Relaxed structures from a DFT study of the aqueous cleavage of the Zn-O bond of Zn(OH)(H2O)2-OIn(OH)2(H2O) (a cluster model of an oxide of In, Ga, Zn or Sn, such as IGZO or ITO) by H3PO4; 3 further explicit waters

They can include metastable forms and fragments. Learned potentials proposed many of the starting structures.

The reactants' complex (18 H, 1 In, 14 O, 1 P and 1 Zn atoms, singlet), relaxed in B3LYP-D4 in a continuum of water:
35
pbc="F F F"
O 3.105 0.817 0.79
In 1.999 -0.323 -0.522
O 2.731 -2.279 0.41
O 1.866 -1.264 -2.372
O 0.045 -0.652 0.222
Zn -1.441 -0.556 -1.043
O -1.895 1.375 -1.348
O -0.696 -1.497 -2.642
O -3.126 -1.217 -0.174
O -0.549 1.155 2.005
P -0.096 2.563 1.583
O -0.269 2.743 0.051
O -0.729 3.675 2.379
O 1.493 2.657 1.87
O 1.45 1.651 -1.517
O -3.045 0.244 1.982
O 0.347 -3.114 1.262
H 3.505 0.252 1.469
H 3.156 -2.866 -0.238
H 2.215 -0.687 -3.069
H -0.093 -3.767 0.697
H 1.92 -2.766 0.737
H 0.329 -1.421 -2.634
H -1.002 -1.174 -3.504
H -3.132 -2.16 0.059
H -3.181 -0.699 0.697
H -2.817 1.605 -1.152
H -1.304 1.964 -0.744
H -3.662 0.991 1.954
H 2.221 2.229 -1.629
H 0.811 2.146 -0.895
H 2.06 1.934 1.462
H -2.129 0.652 1.992
H -0.151 0.015 0.954
H 0.067 -2.227 0.909

The products' complex (18 H, 1 In, 14 O, 1 P and 1 Zn atoms, singlet), relaxed in B3LYP-D4 in a continuum of water:
35
pbc="F F F"
O 1.603 -0.276 -2.583
In 1.591 -1.463 -0.662
O 0.007 -2.513 -1.514
O 3.464 -2.296 -0.748
O 1.838 0.469 0.32
Zn -1.796 0.731 -1.082
O -2.105 -1.24 -0.752
O -0.492 1.201 -2.414
O -3.621 1.516 -1.659
O -2.143 1.036 3.195
P -1.17 0.573 1.986
O -1.587 1.389 0.747
O 0.267 0.886 2.385
O -1.458 -0.914 1.823
O 1.376 2.631 -1.174
O 0.806 -2.2 1.286
O 1.949 -0.968 3.397
H 2.35 0.341 -2.637
H 0.079 -2.478 -2.48
H -1.998 -1.284 0.236
H 4.004 -1.935 -0.028
H -1.312 -1.774 -1.107
H -0.88 1.506 -3.247
H 0.758 0.306 -2.592
H 1.707 1.278 -0.257
H -4.373 1.273 -1.092
H -2.046 1.973 3.432
H -3.901 1.312 -2.567
H 1.661 -1.331 4.248
H 0.612 2.236 -1.68
H 0.989 3.32 -0.614
H -0.089 -1.783 1.468
H 1.355 -1.89 2.056
H 1.257 0.619 1.129
H 1.299 -0.25 3.181

An intermediate (18 H, 1 In, 14 O, 1 P and 1 Zn atoms, singlet), relaxed in B3LYP-D4 in a continuum of water:
35
pbc="F F F"
O -0.593 2.09 1.807
In -1.521 0.194 1.507
O 0.358 -0.719 2.198
O -3.096 0.258 2.823
O -1.729 0.58 -0.57
Zn -0.085 1.002 -1.557
O 0.865 2.288 -0.345
O -2.443 -1.559 -2.211
O -0.506 1.941 -3.322
O 2.011 -2.846 -1.999
P 1.074 -1.824 -1.163
O 1.776 -1.494 0.15
O -0.232 -2.577 -0.988
O 0.933 -0.573 -2.057
O 2.985 0.879 0.52
O -1.85 -2.024 1.019
O 1.752 1.469 3.004
H -3.182 -2.141 -1.981
H 0.893 -1.064 1.412
H 0.307 2.329 0.504
H -3.542 -0.602 2.831
H 1.725 1.872 -0.066
H -1.638 -2.013 -1.855
H -2.157 -0.167 -1.048
H 2.629 -0.032 0.328
H 0.145 1.807 -4.032
H 2.905 -2.504 -2.164
H -0.651 2.901 -3.272
H 2.338 1.4 2.222
H 3.863 0.925 0.116
H -1.236 2.794 1.978
H -2.741 -2.181 0.666
H -1.218 -2.279 0.276
H 0.931 -0.021 2.614
H 0.927 1.892 2.654

An intermediate (18 H, 1 In, 14 O, 1 P and 1 Zn atoms, singlet), relaxed in B3LYP-D4 in a continuum of water:
35
pbc="F F F"
O 1.768 0.084 -2.415
In 1.49 -1.314 -0.805
O -0.02 -2.415 -1.743
O 3.39 -1.864 -0.254
O 0.643 0.596 0.103
Zn -1.513 0.88 -0.706
O -0.588 1.149 -2.5
O -2.059 -1.083 -0.835
O -3.033 2.16 -1.382
O -2.478 0.373 3.564
P -1.536 0.193 2.265
O -2.082 1.144 1.177
O -0.105 0.586 2.627
O -1.687 -1.267 1.867
O 2.347 2.286 -1.032
O 0.711 -2.251 1.082
O 1.853 -1.125 3.244
H 2.13 -0.331 -3.212
H 0.043 -2.292 -2.702
H 0.349 0.744 -2.558
H 4.027 -1.454 -0.859
H -0.51 2.073 -2.783
H -2.07 -1.343 0.121
H -1.32 -1.646 -1.248
H 1.22 1.364 -0.181
H -3.837 2.161 -0.836
H -2.445 1.265 3.948
H -3.332 2.033 -2.297
H 1.106 -0.472 3.152
H 1.961 3.075 -1.443
H 2.3 1.575 -1.725
H -0.21 -1.946 1.318
H 1.25 -1.969 1.87
H 0.548 0.625 1.106
H 1.69 -1.591 4.077
